Relaxed structures from a DFT study of gaseous MoCpBr; name: bromo(cyclopentadienyl)molybdenum

They can include metastable forms and fragments. An ion may have rearranged or come apart. Learned potentials proposed many of the starting structures.

The neutral form of MoCpBr (1 Br, 5 C, 5 H and 1 Mo atoms, triplet), relaxed in ωB97X-D3(BJ):
12
pbc="F F F"
Mo -0.43 0.365 1.227
C 0.581 -1.229 -0.082
C 1.33 -0.033 -0.123
C 0.489 1.01 -0.628
C -0.807 0.428 -0.895
C -0.73 -0.963 -0.544
H 0.927 -2.172 0.317
H 2.354 0.079 0.202
H 0.789 2.026 -0.832
H -1.651 0.924 -1.348
H -1.532 -1.683 -0.611
Br -1.32 1.248 3.317

The cation of MoCpBr (1 Br, 5 C, 5 H and 1 Mo atoms, charge +1, quartet), relaxed in ωB97X-D3(BJ):
12
pbc="F F F"
Mo -0.47 0.394 1.271
C 0.531 -1.21 -0.016
C 1.318 -0.03 -0.091
C 0.53 0.986 -0.697
C -0.744 0.432 -0.997
C -0.743 -0.925 -0.576
H 0.84 -2.153 0.415
H 2.33 0.084 0.273
H 0.837 2.007 -0.875
H -1.577 0.96 -1.441
H -1.575 -1.612 -0.645
Br -1.279 1.068 3.38

The anion of MoCpBr (1 Br, 5 C, 5 H and 1 Mo atoms, charge -1, doublet), relaxed in ωB97X-D3(BJ):
12
pbc="F F F"
Mo -0.524 0.436 1.18
C -0.892 -0.388 -0.941
C -0.131 -1.306 -0.181
C 1.085 -0.654 0.227
C 1.044 0.695 -0.301
C -0.19 0.835 -1.019
H -1.883 -0.567 -1.334
H -0.416 -2.324 0.041
H 1.922 -1.125 0.721
H 1.841 1.424 -0.264
H -0.536 1.725 -1.525
Br -1.319 1.249 3.398
